Relaxed surfaces of Ti2AlMo (Pmma)

Miller indices refer to the conventional cell with roughly a = 4.5 Å, b = 3.2 Å, c = 8.9 Å. A slab's termination, or an adsorbate's site, needn't be the most stable one. Unless it was free, the lattice is the bulk crystal's, which may come from another functional.

A (001) slab (2 Al, 2 Mo and 4 Ti atoms), relaxed in r2SCAN:
8
Lattice="3.2553 0 0 0 4.4916 0 0 0 21.1682" pbc="T T F"
Ti 1.628 1.123 7.365
Al 0 3.369 7.399
Mo 0 1.123 9.349
Ti 1.628 3.369 9.648
Ti 1.628 1.123 11.521
Mo 0 3.369 11.819
Al 0 1.123 13.77
Ti 1.628 3.369 13.803

A (001) slab with Cl added as an adsorbate (8 Al, 1 Cl, 8 Mo and 16 Ti atoms), relaxed in r2SCAN with the first 16 atoms held:
33
Lattice="6.5105 4.4916 0 -6.5105 4.4916 0 0 0 21.1682" pbc="T T F"
Ti -1.628 1.123 6.115
Ti 1.628 1.123 6.115
Al -3.255 3.369 6.149
Al 0 3.369 6.149
Al 3.255 3.369 6.149
Ti -1.628 5.615 6.115
Ti 1.628 5.615 6.115
Al 0 7.86 6.149
Mo 0 1.123 8.099
Mo -3.255 5.615 8.099
Mo 0 5.615 8.099
Mo 3.255 5.615 8.099
Ti -4.883 3.369 8.398
Ti -1.628 3.369 8.398
Ti 1.628 3.369 8.398
Ti 4.883 3.369 8.398
Ti -4.863 5.619 10.262
Ti -1.637 5.609 10.276
Ti 1.637 5.609 10.276
Ti 4.863 5.619 10.262
Mo -3.254 3.375 10.567
Mo 0 3.379 10.593
Mo 3.254 3.375 10.567
Mo 0 7.874 10.571
Al 0 1.1 12.422
Al 0 5.666 12.401
Ti -4.841 3.412 12.526
Ti 4.841 3.412 12.526
Al -3.249 5.638 12.519
Al 3.249 5.638 12.519
Ti -1.607 3.382 12.637
Ti 1.607 3.382 12.637
Cl 0 4.133 14.441

A (001) slab with Cl added as an adsorbate (8 Al, 1 Cl, 8 Mo and 16 Ti atoms), relaxed in r2SCAN with the first 16 atoms held:
33
Lattice="6.5105 4.4916 0 -6.5105 4.4916 0 0 0 21.1682" pbc="T T F"
Ti -1.628 1.123 6.115
Ti 1.628 1.123 6.115
Al -3.255 3.369 6.149
Al 0 3.369 6.149
Al 3.255 3.369 6.149
Ti -1.628 5.615 6.115
Ti 1.628 5.615 6.115
Al 0 7.86 6.149
Mo 0 1.123 8.099
Mo -3.255 5.615 8.099
Mo 0 5.615 8.099
Mo 3.255 5.615 8.099
Ti -4.883 3.369 8.398
Ti -1.628 3.369 8.398
Ti 1.628 3.369 8.398
Ti 4.883 3.369 8.398
Ti 1.628 1.132 10.247
Ti 1.628 5.605 10.247
Ti -1.628 1.123 10.269
Ti -1.628 5.615 10.269
Mo -3.254 3.369 10.556
Mo 0 3.369 10.611
Mo 3.256 3.369 10.611
Mo -0.002 7.86 10.556
Al 0.026 1.114 12.452
Ti -4.883 3.369 12.517
Ti -1.625 3.369 12.544
Ti 4.88 3.369 12.544
Al -3.281 5.606 12.452
Al 0.026 5.623 12.452
Al 3.229 5.623 12.452
Ti 1.628 3.369 12.864
Cl 1.628 3.369 15.111

A (001) slab with OH added as an adsorbate (8 Al, 1 H, 8 Mo, 1 O and 16 Ti atoms), relaxed in r2SCAN with the first 16 atoms held:
34
Lattice="6.5105 4.4916 0 -6.5105 4.4916 0 0 0 21.1682" pbc="T T F"
Ti -1.628 1.123 6.115
Ti 1.628 1.123 6.115
Al -3.255 3.369 6.149
Al 0 3.369 6.149
Al 3.255 3.369 6.149
Ti -1.628 5.615 6.115
Ti 1.628 5.615 6.115
Al 0 7.86 6.149
Mo 0 1.123 8.099
Mo -3.255 5.615 8.099
Mo 0 5.615 8.099
Mo 3.255 5.615 8.099
Ti -4.883 3.369 8.398
Ti -1.628 3.369 8.398
Ti 1.628 3.369 8.398
Ti 4.883 3.369 8.398
Ti 1.6 1.122 10.264
Ti -1.6 5.614 10.264
Ti 1.633 5.612 10.29
Ti 4.878 5.612 10.29
Mo -3.255 3.391 10.561
Mo 0 3.374 10.561
Mo 3.255 3.376 10.565
Mo 0 7.866 10.561
Al -3.255 5.594 12.435
Al -0.009 1.157 12.531
Ti -4.924 3.414 12.526
Ti -1.586 3.414 12.526
Al 0.009 5.649 12.531
Al 3.255 5.687 12.482
Ti 1.689 3.402 12.622
Ti 4.822 3.402 12.622
O 3.255 4.263 13.827
H 3.255 4.48 14.765

A (001) slab with OH added as an adsorbate (8 Al, 1 H, 8 Mo, 1 O and 16 Ti atoms), relaxed in r2SCAN with the first 16 atoms held:
34
Lattice="6.5105 4.4916 0 -6.5105 4.4916 0 0 0 21.1682" pbc="T T F"
Ti -1.628 1.123 6.115
Ti 1.628 1.123 6.115
Al -3.255 3.369 6.149
Al 0 3.369 6.149
Al 3.255 3.369 6.149
Ti -1.628 5.615 6.115
Ti 1.628 5.615 6.115
Al 0 7.86 6.149
Mo 0 1.123 8.099
Mo -3.255 5.615 8.099
Mo 0 5.615 8.099
Mo 3.255 5.615 8.099
Ti -4.883 3.369 8.398
Ti -1.628 3.369 8.398
Ti 1.628 3.369 8.398
Ti 4.883 3.369 8.398
Ti -1.601 1.118 10.271
Ti 1.601 1.128 10.271
Ti -1.601 5.62 10.271
Ti 1.601 5.609 10.271
Mo -3.255 3.369 10.545
Mo 0 3.369 10.566
Mo 3.255 3.369 10.594
Mo 0 7.86 10.566
Al -3.255 5.517 12.381
Al 3.255 5.712 12.381
Ti -1.582 3.369 12.531
Ti 1.582 7.86 12.531
Al 0 1.123 12.561
Al 0 5.614 12.561
Ti 1.707 3.369 12.679
Ti 4.804 3.369 12.678
O 3.256 3.369 14.022
H 3.256 3.369 14.983
